Relaxed point defects in Al2GaSe3 (C2/c)

Each is one defect in a periodic cell, named by the atoms that it adds and removes. Nearby atoms may have rearranged, and its site needn't be the most stable one. Unless it was free, the lattice is the bulk crystal's, which may come from another functional.

One Se vacancy (Al24Ga12Se35), relaxed in r2SCAN+D4:
71
Lattice="11.2552 0 0.0044 -16.8827 -9.7495 -0.0065 -11.2473 0 -16.4265" pbc="T T T"
Se -13.135 -5.39 -14.776
Se -7.523 -2.163 -14.779
Se -22.408 -8.667 -14.704
Se -15.077 -8.681 -14.69
Se -16.885 -5.505 -14.695
Se -9.342 -5.546 -14.682
Se -11.296 -2.063 -14.685
Se -3.694 -2.094 -14.694
Al -13.108 -7.571 -13.727
Al -7.503 -4.337 -13.716
Al -1.892 -0.729 -13.674
Al -17.068 -7.708 -13.579
Al -11.249 -4.326 -13.646
Al -5.644 -1.1 -13.63
Ga -20.323 -7.811 -13.479
Ga -14.971 -4.32 -13.492
Ga -9.364 -1.1 -13.473
Ga -13.124 -7.57 -11.236
Ga -7.502 -4.305 -11.221
Ga -1.878 -1.002 -11.173
Al -11.256 -4.328 -11.087
Al -5.649 -1.102 -11.067
Al -20.566 -7.626 -10.955
Al -16.954 -7.629 -10.998
Al -14.995 -4.329 -10.993
Al -9.36 -1.097 -10.98
Se -11.271 -8.662 -9.978
Se -14.988 -8.645 -9.974
Se -13.116 -5.437 -9.953
Se -9.362 -5.408 -9.983
Se -5.648 -5.414 -9.972
Se -0.026 -2.158 -9.958
Se -3.737 -2.145 -9.957
Se -7.496 -2.194 -9.899
Se -18.752 -8.693 -9.765
Se -16.852 -7.586 -6.504
Se -13.146 -7.602 -6.502
Se -9.389 -7.556 -6.5
Se -7.519 -4.355 -6.498
Se -11.227 -4.338 -6.501
Se -3.759 -4.308 -6.497
Se -5.599 -1.087 -6.497
Se -1.891 -1.107 -6.496
Se 1.867 -1.058 -6.494
Al -7.502 -8.666 -5.473
Al -1.874 -5.416 -5.462
Al 3.753 -2.167 -5.463
Al -11.255 -8.665 -5.379
Al -5.626 -5.417 -5.377
Al 0 -2.167 -5.374
Ga -15.005 -8.664 -5.228
Ga -9.379 -5.417 -5.224
Ga -3.75 -2.166 -5.223
Ga -7.504 -8.665 -2.977
Ga -1.875 -5.414 -2.962
Ga 3.751 -2.166 -2.966
Al -11.253 -8.666 -2.813
Al -5.627 -5.417 -2.811
Al 0.001 -2.165 -2.808
Al -15.008 -8.667 -2.73
Al -9.378 -5.418 -2.725
Al -3.752 -2.165 -2.724
Se -13.123 -7.559 -1.696
Se -9.356 -7.606 -1.693
Se -5.659 -7.591 -1.692
Se -3.736 -4.351 -1.691
Se -7.494 -4.307 -1.696
Se -0.023 -4.337 -1.688
Se -1.868 -1.051 -1.691
Se 1.894 -1.103 -1.692
Se 5.6 -1.088 -1.691
